Relaxed structures from a DFT study of a free-standing 1.15 nm thick (111) film of Al (Fm-3m); 5 atomic layers, with 7.3 N atoms/nm² adsorbed in an ordered layer on the top face

They can include metastable forms, forms that only their symmetry keeps from distorting, and reference structures, such as a clean host or a free molecule. Many lattices were held, and may come from another functional.

A film (10 Al and 1 N atoms), relaxed in PBEsol:
11
Lattice="4.2303 2.4424 0 -1.4101 2.4424 0 0 0 24.2" pbc="T T F"
Al 0.058 3.29 7.473
Al 2.886 3.294 7.486
Al -1.36 2.471 9.843
Al 1.445 2.462 9.803
Al 1.427 4.08 12.103
Al 0.043 1.653 12.165
Al 2.796 3.242 14.365
Al 0.037 3.277 14.67
N -0.085 3.207 16.688
Al 2.576 4.743 16.658
Al 1.511 2.5 17.265

A film (10 Al and 1 N atoms), relaxed in r2SCAN:
11
Lattice="4.2303 2.4424 0 -1.4101 2.4424 0 0 0 24.2" pbc="T T F"
Al 0.05 3.285 7.532
Al 2.872 3.286 7.562
Al 1.434 2.456 9.845
Al -1.361 2.47 9.877
Al 1.425 4.079 12.114
Al 0.04 1.651 12.18
Al 2.79 3.239 14.353
Al 0.027 3.272 14.623
N -0.075 3.213 16.649
Al 2.598 4.756 16.63
Al 1.534 2.513 17.153

A film (10 Al and 1 N atoms), relaxed in PBEsol:
11
Lattice="4.2303 2.4424 0 -1.4101 2.4424 0 0 0 24.2" pbc="T T F"
Al 1.566 0.904 7.471
Al 2.979 3.348 7.488
Al 0.144 0.083 9.831
Al 1.546 2.521 9.815
Al 2.948 1.702 12.118
Al 0.137 1.707 12.151
Al 2.959 3.336 14.409
Al 1.572 0.907 14.479
Al 0.132 0.076 16.78
Al 1.409 2.441 17.245
N 2.992 1.727 17.635

A film (10 Al and 1 N atoms), relaxed in r2SCAN:
11
Lattice="4.2303 2.4424 0 -1.4101 2.4424 0 0 0 24.2" pbc="T T F"
Al 1.562 0.902 7.532
Al 2.961 3.337 7.559
Al 1.546 2.52 9.84
Al 0.147 0.084 9.867
Al 0.144 1.711 12.15
Al 2.957 1.707 12.108
Al 1.573 0.908 14.45
Al 2.969 3.342 14.372
Al 0.128 0.074 16.741
Al 1.409 2.442 17.22
N 2.99 1.726 17.583
